Relaxed crystal structures

UZr2TaC4 (R3m), relaxed in r2SCAN:
{"group": "R3m", "cell": {"a": 3.299, "c": 33.226}, "sites": [["U", "3a", 0, 0, 0], ["Zr", "3a", 0, 0, 0.2446], ["Zr", "3a", 0, 0, 0.4969], ["Ta", "3a", 0, 0, 0.7519], ["C", "3a", 0, 0, 0.1219], ["C", "3a", 0, 0, 0.3809], ["C", "3a", 0, 0, 0.6214], ["C", "3a", 0, 0, 0.8717]]}

UHfTa2C4 (R-3m), relaxed in r2SCAN:
{"group": "R-3m", "cell": {"a": 3.212, "c": 33.044}, "sites": [["U", "3a", 0, 0, 0], ["Hf", "3b", 0, 0, 0.5], ["Ta", "6c", 0, 0, 0.2469], ["C", "6c", 0, 0, 0.1256], ["C", "6c", 0, 0, 0.3826]]}

UTa2NbC4 (R-3m), relaxed in r2SCAN:
{"group": "R-3m", "cell": {"a": 3.192, "c": 32.597}, "sites": [["U", "3a", 0, 0, 0], ["Nb", "3b", 0, 0, 0.5], ["Ta", "6c", 0, 0, 0.2457], ["C", "6c", 0, 0, 0.1273], ["C", "6c", 0, 0, 0.383]]}

UTa2WC4 (P63/mmc), relaxed in r2SCAN:
{"group": "P6_3/mmc", "cell": {"a": 3.107, "c": 22.3}, "sites": [["U", "2a", 0, 0, 0], ["W", "2c", "1/3", "2/3", 0.25], ["Ta", "4f", "2/3", "1/3", 0.1302], ["C", "4f", "1/3", "2/3", 0.0761], ["C", "4e", 0, 0, 0.1924]]}

UHfTa2C4 (R-3m), relaxed in PBE:
{"group": "R-3m", "cell": {"a": 3.212, "c": 33.033}, "sites": [["U", "3a", 0, 0, 0], ["Hf", "3b", 0, 0, 0.5], ["Ta", "6c", 0, 0, 0.2471], ["C", "6c", 0, 0, 0.1254], ["C", "6c", 0, 0, 0.3818]]}

UHfTa2C4 (R-3m), no spin, relaxed in r2SCAN:
{"group": "R-3m", "cell": {"a": 3.202, "c": 32.992}, "sites": [["U", "3a", 0, 0, 0], ["Hf", "3b", 0, 0, 0.5], ["Ta", "6c", 0, 0, 0.2471], ["C", "6c", 0, 0, 0.1255], ["C", "6c", 0, 0, 0.382]]}

UHfTa2C4 (P63/mmc), relaxed in r2SCAN:
{"group": "P6_3/mmc", "cell": {"a": 3.207, "c": 22.041}, "sites": [["Hf", "2a", 0, 0, 0], ["U", "2c", "1/3", "2/3", 0.25], ["Ta", "4f", "2/3", "1/3", 0.12], ["C", "4f", "1/3", "2/3", 0.0616], ["C", "4e", 0, 0, 0.1766]]}

ThHfTa2C4 (P63/mmc), no spin, relaxed in r2SCAN:
{"group": "P6_3/mmc", "cell": {"a": 3.264, "c": 22.372}, "sites": [["Hf", "2a", 0, 0, 0], ["Th", "2c", "1/3", "2/3", 0.25], ["Ta", "4f", "2/3", "1/3", 0.1171], ["C", "4f", "1/3", "2/3", 0.0602], ["C", "4e", 0, 0, 0.1709]]}

ThHfTa2C4 (R-3m), no spin, relaxed in r2SCAN:
{"group": "R-3m", "cell": {"a": 3.262, "c": 33.714}, "sites": [["Th", "3a", 0, 0, 0], ["Hf", "3b", 0, 0, 0.5], ["Ta", "6c", 0, 0, 0.2452], ["C", "6c", 0, 0, 0.1269], ["C", "6c", 0, 0, 0.387]]}

UHfTa2C4 (P63/mmc), relaxed in r2SCAN:
{"group": "P6_3/mmc", "cell": {"a": 3.209, "c": 22.532}, "sites": [["Hf", "2a", 0, 0, 0], ["U", "2d", "2/3", "1/3", 0.25], ["Ta", "4f", "2/3", "1/3", 0.1155], ["C", "4f", "1/3", "2/3", 0.0613], ["C", "4e", 0, 0, 0.1749]]}

UHfTa2C4 (P63/mmc), relaxed in PBE:
{"group": "P6_3/mmc", "cell": {"a": 3.208, "c": 22.027}, "sites": [["Hf", "2a", 0, 0, 0], ["U", "2c", "1/3", "2/3", 0.25], ["Ta", "4f", "2/3", "1/3", 0.1204], ["C", "4f", "1/3", "2/3", 0.0619], ["C", "4e", 0, 0, 0.1778]]}
